Computed properties of La2Ir3Ni (R-3m)

This crystal was built from La2Ru3Ni (R-3m; itself a constructed crystal) by replacing Ru by Ir.

r2SCAN: meta-GGA DFT (VASP), gave the structure
PBEsol: plane-wave DFT (VASP), relaxed for itself
SevenNet-l3i5: machine-learned potential, relaxed for itself
N12: plane-wave DFT (VASP), relaxed for itself

Computing times, on virtual CPUs of a shared Intel Xeon server
Method | k-points | One run
r2SCAN (VASP) | 9×9×9 | not given
PBEsol (VASP) | 9×9×9 | not given
N12 (VASP) | 9×9×9 | not given
LAK (VASP) | 9×9×9 | not given
SevenNet-l3i5 | n/a | under 1 s on 1 CPU
PBEsol+DMFT (w2dynamics) | 8×8×8 | 6.9 min on 8 CPUs
One run is the wall time to compute the 6-atom cell from scratch, at fixed geometry with those k-points, plus any analysis of its bands, orbitals and charges, which differs between methods. DMFT's k-points and times are for primitive cells, which can have fewer atoms, and one run covers its bands and all the iterations of its loop.

The properties listed below are for a state with no moment on Ni. N12 is a nonseparable gradient functional of the Minnesota family, fitted to molecules and solids. The density of states is a broadened average over interpolated bands, and can be 20% or more from the value at the Fermi level itself.

Method | Formation energy (eV/atom) | Volume per atom (Å³) | Bulk modulus (GPa) | Density of states within 0.4 eV of E_F (states/eV per atom)
r2SCAN | −0.712 | 18.33 | n/a | 0.64
PBEsol | −0.636 | 17.84 | n/a | 0.69
SevenNet-l3i5 | −0.641 | 18.71 | 149 | n/a
N12 | −0.657 | 17.99 | n/a | 0.71

It has no band gap in r2SCAN. r2SCAN in the program GPAW has no result, as it didn't converge within the allowed steps. Dynamical mean-field theory (PBEsol+DMFT in w2dynamics; U = 8.5 eV and J = 0.93 eV on Ni d; no 4f states) describes the paramagnet at 600 K. Such results depend on U and J. The paramagnet is a Fermi liquid. It has a mass enhancement of 1.1 and no large unscreened d moment.

At 0 K, SevenNet-l3i5 finds no imaginary vibration in a supercell of 48 atoms.

{"space_group": "R-3m (No. 166, hexagonal axes)", "abc_angstrom": [5.484, 5.484, 12.673], "angles": [90, 90, 120], "sites": [["Ni", "3a", 0, 0, 0], ["Ir", "9d", 0, 0.5, 0.5], ["La", "6c", 0, 0, 0.3738]]}